Relaxed structures from a DFT study of the reaction 2 SiC4H11O3* → SiC4H10O3* + C4H10 + SiH2O3* at a full inhibitor layer of butyltrihydroxysilane (bound by Si(nBu)(OH)3 → SiC4H11O3* + ½ H2; 5.4 per nm²) on bare W(110)

They can include metastable forms and reference structures, such as a clean host or a free molecule. Learned potentials proposed many of the starting structures, and made any amorphous part.

A slab (C32H88O24Si8W84), relaxed in r2SCAN+rVV10 with the first 42 atoms held:
236
Lattice="12.9382 0 0 -5.9863 11.47 0 0 0 32.5" pbc="T T F"
W 3.862 0.273 6
W 11.586 0.819 6
W 6.373 1.365 6
W 1.159 1.912 6
W 8.883 2.458 6
W 3.669 3.004 6
W -1.545 3.55 6
W 6.179 4.096 6
W 0.965 4.643 6
W 8.69 5.189 6
W 3.476 5.735 6
W -1.738 6.281 6
W 5.986 6.827 6
W 0.772 7.374 6
W 8.497 7.92 6
W 3.283 8.466 6
W -1.931 9.012 6
W 5.793 9.558 6
W 0.579 10.104 6
W -4.635 10.651 6
W 3.09 11.197 6
W 0 0 8.235
W 7.724 0.546 8.235
W 2.51 1.092 8.235
W 10.235 1.639 8.235
W 5.021 2.185 8.235
W -0.193 2.731 8.235
W 7.531 3.277 8.235
W 2.317 3.823 8.235
W 10.042 4.37 8.235
W 4.828 4.916 8.235
W -0.386 5.462 8.235
W 7.338 6.008 8.235
W 2.124 6.554 8.235
W -3.09 7.101 8.235
W 4.635 7.647 8.235
W -0.579 8.193 8.235
W 7.145 8.739 8.235
W 1.931 9.285 8.235
W -3.283 9.832 8.235
W 4.441 10.378 8.235
W -0.772 10.924 8.235
W 3.279 8.473 10.437
W 3.855 0.248 10.472
W 11.594 0.829 10.458
W 6.385 1.363 10.468
W 1.171 1.913 10.465
W 8.888 2.471 10.462
W 3.671 2.991 10.459
W -1.54 3.563 10.465
W 6.186 4.096 10.473
W 0.966 4.643 10.468
W 8.686 5.185 10.473
W 3.478 5.73 10.454
W -1.746 6.284 10.48
W 5.985 6.823 10.458
W 0.76 7.375 10.459
W 8.498 7.924 10.497
W -1.944 9.002 10.485
W 5.793 9.559 10.462
W 0.569 10.101 10.461
W -4.627 10.649 10.483
W 3.093 11.206 10.468
W 7.766 0.567 12.626
W 5.03 2.133 12.61
W -0.151 2.728 12.636
W 4.832 4.883 12.629
W 2.129 6.577 12.609
W 4.598 7.652 12.639
W 7.091 8.77 12.647
W 1.923 9.293 12.642
W 4.429 10.416 12.63
W -0.76 10.877 12.644
W -5.986 11.468 12.636
W 2.517 1.097 12.686
W 10.272 1.674 12.653
W 7.516 3.301 12.713
W 2.335 3.837 12.683
W 10.051 4.374 12.652
W -0.351 5.448 12.685
W 7.267 6.025 12.684
W -3.119 7.098 12.696
W -0.588 8.155 12.663
W -3.305 9.816 12.801
O 4.51 7.509 14.713
O 1.957 9.383 14.718
O 2.491 1.302 14.814
O -0.104 2.53 14.835
O 7.297 3.203 14.834
O 2.388 4.019 14.829
O 7.044 6.257 14.785
O 2.226 6.66 14.785
O 10.418 1.759 14.882
O 4.96 2.008 14.885
O 10.11 4.281 14.883
O 4.854 4.621 14.927
O 0.026 5.331 14.869
H 8.375 6.786 14.914
O -0.385 8.235 14.925
O -3.503 9.787 14.853
O 4.175 10.51 14.908
O -0.469 10.785 14.897
O 8.002 0.716 15.005
H 7.743 1.701 15.04
H 3.962 1.911 15.002
H -1.057 2.215 15.003
H 3.857 4.372 15.001
O -3.528 6.845 14.993
H 3.196 6.991 14.951
O 6.74 8.786 14.983
H 3.395 9.857 14.972
H -5.092 10.726 14.961
O -5.758 11.46 14.973
H 10.098 3.299 15.097
H 6.124 9.538 15.06
H 5.596 0.233 15.212
H -1.272 8.253 15.327
Si 0.999 1.426 15.414
Si 5.813 3.352 15.436
Si 1.582 5.286 15.425
Si 5.973 7.329 15.369
Si 0.532 9.547 15.413
Si 9.595 0.509 15.479
H -0.646 5.677 15.523
Si 9.807 5.529 15.894
H 3.305 0.394 16.159
Si -3.258 9.802 16.426
O -1.701 5.978 16.567
H -1.749 6.909 16.866
O -2.129 8.651 16.934
O -2.585 11.227 16.893
H 7.664 5.341 16.989
H 3.656 2.957 17.16
H 5.252 6.054 17.244
C 5.711 7.051 17.191
C 9.771 0.319 17.322
C 1.062 1.677 17.257
H -0.49 3.186 17.341
C 5.799 3.177 17.287
H 8.683 3.984 17.344
C 8.68 5.077 17.275
C 1.756 5.391 17.286
C 0.779 9.643 17.267
H 7.388 10.114 17.325
H 1.941 2.302 17.438
H 2.672 5.987 17.416
H 3.885 8.201 17.385
H 7.911 8.451 17.413
H 1.833 9.393 17.438
H 10.822 0.024 17.454
H 7.13 0.266 17.484
H 6.165 2.157 17.468
H -1.497 9.062 17.536
C -4.691 9.479 17.562
H 3.227 10.89 17.61
H -0.549 11.32 17.598
H 1.302 0.728 17.738
H 2.011 4.394 17.654
H 0.257 6.883 17.748
H 6.659 6.957 17.725
H 6.501 3.841 17.787
H 0.249 8.834 17.78
H 11.953 1.6 17.881
C -0.16 2.312 17.915
C 4.398 3.333 17.874
C 4.825 8.049 17.933
C 0.453 11.001 17.899
H 9.992 2.36 18.026
H 4.185 4.4 17.986
H 5.315 9.029 17.965
H 8.379 1.718 18.238
H -0.183 5.267 18.2
C 0.656 5.962 18.179
C 9.441 1.451 18.296
C 9.054 5.681 18.632
H 9.108 6.776 18.566
H 10.063 5.355 18.913
C -4.265 9.681 19.021
H 4.279 1.56 19.077
C 4.174 2.642 19.215
H -3.904 10.706 19.163
H 3.909 6.678 19.309
H -3.41 9.032 19.253
C 0.071 2.734 19.366
H 0.799 3.551 19.385
C 4.517 7.588 19.355
C 0.524 11.019 19.425
H 3.137 2.811 19.525
H 7.082 5.676 19.495
C 1.095 6.254 19.611
H 1.692 7.17 19.628
C 9.793 1.061 19.729
H 7.978 4.199 19.734
C 8.078 5.288 19.733
H 2.915 9.007 19.686
H 6.527 0.588 19.77
H 10.862 0.83 19.767
H -0.861 3.152 19.761
H 5.45 7.296 19.848
H -0.69 9.247 19.775
H 6.693 10.007 19.783
H 1.463 10.569 19.76
H -1.596 10.763 19.786
H 7.25 8.354 19.915
H 9.28 0.128 19.975
H 1.558 1.281 19.997
H 1.757 5.456 19.97
C 7.57 9.395 20.028
H 6.152 2.933 20.061
C -0.65 10.298 20.074
H -0.827 7.107 20.161
C 3.818 8.649 20.189
H -0.099 0.756 20.26
C 0.563 1.625 20.285
C 5.108 3.131 20.312
H 4.468 9.514 20.341
H 9.916 3.076 20.527
H 5.008 4.211 20.458
C -0.098 6.39 20.55
H -0.616 5.434 20.656
C 9.459 2.114 20.773
H 8.38 2.273 20.844
C 8.51 5.766 21.11
H 8.613 6.853 21.133
H 3.523 8.271 21.171
H -0.584 10.311 21.163
H 0.62 1.969 21.32
H 4.896 2.64 21.264
H 9.478 5.34 21.387
H 0.198 6.726 21.546
C -4.937 9.655 21.464
H -4.669 10.704 21.608
H -4.059 9.057 21.723
H 9.815 1.821 21.762
H 7.789 5.483 21.88
H 7.21 9.409 22.176
